Relaxed structures: Fm-3m Au(111) on R3m KNO3(11-20)

15 cells of Au(111) on 4 of KNO3(11-20), with [01-1] along [1-10-1]; the film is strained by −1.1% and −4.7% in the plane and +3.9% along its normal. The learned potential PET-MAD placed the film on the substrate, for up to three pairs of terminations. DFT then relaxed up to 6 Å on each side of the interface, with the rest of the substrate held and the rest of the film rigid, and the same atoms of each slab alone.

The interface (Au75K28N28O84), relaxed in r2SCAN+rVV10:
215
Lattice="-8.3399 0 0 1.6647 -12.3985 0 0 0 44.8" pbc="T T F"
O -3.395 -7.82 7.022
O 0.775 -7.82 7.022
O -6.312 -1.62 7.022
O -2.142 -1.62 7.022
K -2.558 -12.39 7.883
K 1.612 -12.39 7.883
O -6.889 -9.697 7.876
O -2.719 -9.697 7.876
N -3.414 -8.664 7.946
N 0.756 -8.664 7.946
K -5.475 -6.191 7.883
K -1.305 -6.191 7.883
O -5.637 -3.498 7.876
O -1.467 -3.498 7.876
N -6.332 -2.465 7.946
N -2.162 -2.465 7.946
O -4.113 -8.448 8.97
O 0.057 -8.448 8.97
O -7.031 -2.249 8.97
O -2.861 -2.249 8.97
O -4.729 -11.583 9.534
O -0.559 -11.583 9.534
O -3.476 -5.384 9.534
O 0.694 -5.384 9.534
N -4.257 -12.011 10.611
N -0.087 -12.011 10.611
K -6.102 -9.366 10.616
K -1.932 -9.366 10.616
O -6.214 -6.615 10.597
O -2.044 -6.615 10.597
N -7.174 -5.812 10.611
N -3.004 -5.812 10.611
K -4.85 -3.166 10.616
K -0.68 -3.166 10.616
O -4.961 -0.415 10.597
O -0.791 -0.415 10.597
O -4.713 -11.599 11.701
O -0.543 -11.599 11.701
O -3.46 -5.399 11.701
O 0.71 -5.399 11.701
O -4.082 -8.476 12.274
O 0.088 -8.476 12.274
O -6.999 -2.277 12.274
O -2.83 -2.277 12.274
O -6.828 -9.722 13.366
O -2.658 -9.722 13.366
N -3.617 -8.903 13.366
N 0.553 -8.903 13.366
K -5.482 -6.268 13.366
K -1.312 -6.268 13.366
O -5.575 -3.522 13.366
O -1.406 -3.522 13.366
N -6.535 -2.703 13.366
N -2.365 -2.703 13.366
K -4.23 -0.068 13.366
K -0.06 -0.068 13.366
O -4.082 -8.476 14.458
O 0.088 -8.476 14.458
O -6.999 -2.277 14.458
O -2.83 -2.277 14.458
O -4.708 -11.576 14.992
O -0.538 -11.576 14.992
O -3.456 -5.377 14.992
O 0.714 -5.377 14.992
N -4.244 -12.002 16.084
N -0.074 -12.002 16.084
K -6.109 -9.367 16.084
K -1.939 -9.367 16.084
O -6.202 -6.622 16.084
O -2.032 -6.622 16.084
N -7.161 -5.803 16.084
N -2.991 -5.803 16.084
K -4.856 -3.168 16.084
K -0.686 -3.168 16.084
O -4.949 -0.423 16.084
O -0.779 -0.423 16.084
O -4.708 -11.576 17.176
O -0.538 -11.576 17.176
O -3.456 -5.377 17.176
O 0.714 -5.377 17.176
O -4.082 -8.476 17.71
O 0.088 -8.476 17.71
O -6.999 -2.277 17.71
O -2.83 -2.277 17.71
O -6.828 -9.722 18.802
O -2.658 -9.722 18.802
N -3.617 -8.903 18.802
N 0.553 -8.903 18.802
K -5.482 -6.268 18.802
K -1.312 -6.268 18.802
O -5.575 -3.522 18.802
O -1.406 -3.522 18.802
N -6.535 -2.703 18.802
N -2.365 -2.703 18.802
K -4.23 -0.068 18.802
K -0.06 -0.068 18.802
O -4.082 -8.476 19.894
O 0.088 -8.476 19.894
O -6.999 -2.277 19.894
O -2.83 -2.277 19.894
O -4.698 -11.594 20.441
O -0.525 -11.592 20.436
O -3.457 -5.386 20.454
O 0.72 -5.393 20.453
N -4.221 -11.964 21.54
N -0.057 -11.971 21.537
K -6.108 -9.344 21.524
K -1.94 -9.346 21.513
K -0.69 -3.15 21.533
K -4.868 -3.15 21.544
O -6.196 -6.591 21.576
O -2.047 -6.586 21.579
N -7.148 -5.776 21.55
N -2.995 -5.769 21.554
O -4.943 -0.39 21.567
O -0.777 -0.395 21.572
O -4.667 -11.481 22.605
O -0.493 -11.483 22.605
O -7.595 -5.309 22.623
O -3.456 -5.308 22.627
O 0.043 -8.368 23.119
O -4.139 -8.393 23.181
O -7.047 -2.219 23.169
O -2.901 -2.199 23.173
N -3.355 -8.555 24.143
N 0.752 -8.56 24.131
O -6.867 -9.57 24.226
O -2.626 -9.562 24.207
N -6.295 -2.35 24.164
N -2.123 -2.326 24.15
K -6.643 -12.22 24.282
K -2.476 -12.206 24.287
K -5.439 -6.076 24.319
K -1.264 -6.013 24.285
O -5.619 -3.386 24.322
O -1.409 -3.341 24.267
O -3.291 -7.671 25.038
O -6.192 -1.393 24.981
O -2.043 -1.392 24.995
O 0.753 -7.696 25.055
Au -5.188 -3.542 27.645
Au -6.413 -10.982 27.673
Au -3.635 -10.982 27.659
Au -0.855 -10.987 27.65
Au -5.08 -8.506 27.695
Au -2.297 -8.508 27.654
Au 0.482 -8.508 27.669
Au -6.528 -6.009 27.715
Au -3.753 -6.011 27.702
Au -0.971 -6.017 27.723
Au 0.368 -3.553 27.664
Au -2.412 -3.549 27.67
Au -6.638 -1.068 27.688
Au -3.855 -1.064 27.712
Au -1.072 -1.069 27.691
Au -2.268 -10.187 30.145
Au 0.512 -10.186 30.146
Au -0.933 -7.713 30.141
Au -6.601 -2.749 30.142
Au -3.824 -2.748 30.148
Au -1.044 -2.748 30.15
Au -5.046 -10.19 30.158
Au -6.494 -7.71 30.154
Au -3.709 -7.709 30.152
Au -5.158 -5.226 30.175
Au -2.38 -5.228 30.178
Au 0.402 -5.227 30.18
Au -8.047 -0.27 30.155
Au -5.27 -0.267 30.161
Au -2.486 -0.264 30.165
Au -5.019 -11.877 32.605
Au -2.239 -11.877 32.605
Au 0.541 -11.877 32.605
Au -6.464 -9.398 32.605
Au -3.684 -9.398 32.605
Au -0.904 -9.398 32.605
Au -5.129 -6.918 32.605
Au -2.349 -6.918 32.605
Au 0.431 -6.918 32.605
Au -6.574 -4.438 32.605
Au -3.794 -4.438 32.605
Au -1.014 -4.438 32.605
Au -8.019 -1.959 32.605
Au -5.239 -1.959 32.605
Au -2.459 -1.959 32.605
Au -6.429 -11.044 35.079
Au -3.649 -11.044 35.079
Au -0.869 -11.044 35.079
Au -5.094 -8.565 35.079
Au -2.314 -8.565 35.079
Au 0.466 -8.565 35.079
Au -6.539 -6.085 35.079
Au -3.759 -6.085 35.079
Au -0.979 -6.085 35.079
Au -5.204 -3.605 35.079
Au -2.424 -3.605 35.079
Au 0.356 -3.605 35.079
Au -6.649 -1.125 35.079
Au -3.869 -1.125 35.079
Au -1.089 -1.125 35.079
Au -5.056 -10.215 37.619
Au -2.276 -10.215 37.619
Au 0.504 -10.215 37.619
Au -6.501 -7.735 37.619
Au -3.721 -7.735 37.619
Au -0.941 -7.735 37.619
Au -5.166 -5.256 37.619
Au -2.386 -5.256 37.619
Au 0.394 -5.256 37.619
Au -6.611 -2.776 37.619
Au -3.831 -2.776 37.619
Au -1.051 -2.776 37.619
Au -8.056 -0.296 37.619
Au -5.276 -0.296 37.619
Au -2.496 -0.296 37.619

The strained slab of Fm-3m Au(111) alone (Au75), relaxed in r2SCAN+rVV10:
75
Lattice="-8.3399 0 0 1.6647 -12.3985 0 0 0 23.04" pbc="T T F"
Au -6.384 -10.971 6.601
Au -3.604 -10.971 6.6
Au -0.824 -10.971 6.6
Au -5.049 -8.491 6.601
Au -2.269 -8.491 6.6
Au 0.511 -8.491 6.6
Au -6.494 -6.011 6.6
Au -3.714 -6.011 6.6
Au -0.934 -6.012 6.599
Au -5.159 -3.532 6.6
Au -2.379 -3.532 6.6
Au 0.401 -3.532 6.6
Au -6.604 -1.052 6.6
Au -3.824 -1.052 6.6
Au -1.044 -1.052 6.6
Au -5.019 -10.138 9.078
Au -2.239 -10.138 9.078
Au 0.541 -10.138 9.078
Au -6.464 -7.658 9.078
Au -3.684 -7.658 9.078
Au -0.904 -7.658 9.078
Au -5.129 -5.178 9.078
Au -2.349 -5.178 9.078
Au 0.431 -5.178 9.078
Au -6.574 -2.699 9.078
Au -3.794 -2.699 9.078
Au -1.014 -2.699 9.078
Au -8.019 -0.219 9.078
Au -5.239 -0.219 9.078
Au -2.459 -0.219 9.078
Au -4.993 -11.791 11.525
Au -2.213 -11.791 11.525
Au 0.567 -11.791 11.525
Au -6.438 -9.311 11.525
Au -3.658 -9.311 11.525
Au -0.878 -9.311 11.525
Au -5.103 -6.831 11.525
Au -2.323 -6.831 11.525
Au 0.457 -6.831 11.525
Au -6.548 -4.351 11.525
Au -3.768 -4.351 11.525
Au -0.988 -4.351 11.525
Au -7.993 -1.872 11.525
Au -5.213 -1.872 11.525
Au -2.433 -1.872 11.525
Au -6.404 -10.957 13.999
Au -3.624 -10.957 13.999
Au -0.844 -10.957 13.999
Au -5.069 -8.478 13.999
Au -2.289 -8.478 13.999
Au 0.491 -8.478 13.999
Au -6.514 -5.998 13.999
Au -3.734 -5.998 13.999
Au -0.954 -5.998 13.999
Au -5.179 -3.518 13.999
Au -2.399 -3.518 13.999
Au 0.381 -3.518 13.999
Au -6.623 -1.039 13.999
Au -3.844 -1.039 13.999
Au -1.064 -1.039 13.999
Au -5.03 -10.128 16.538
Au -2.25 -10.128 16.538
Au 0.53 -10.128 16.538
Au -6.475 -7.648 16.538
Au -3.695 -7.648 16.538
Au -0.915 -7.648 16.538
Au -5.14 -5.169 16.538
Au -2.36 -5.169 16.538
Au 0.42 -5.169 16.538
Au -6.585 -2.689 16.538
Au -3.805 -2.689 16.538
Au -1.025 -2.689 16.538
Au -8.03 -0.209 16.538
Au -5.25 -0.209 16.538
Au -2.47 -0.209 16.538
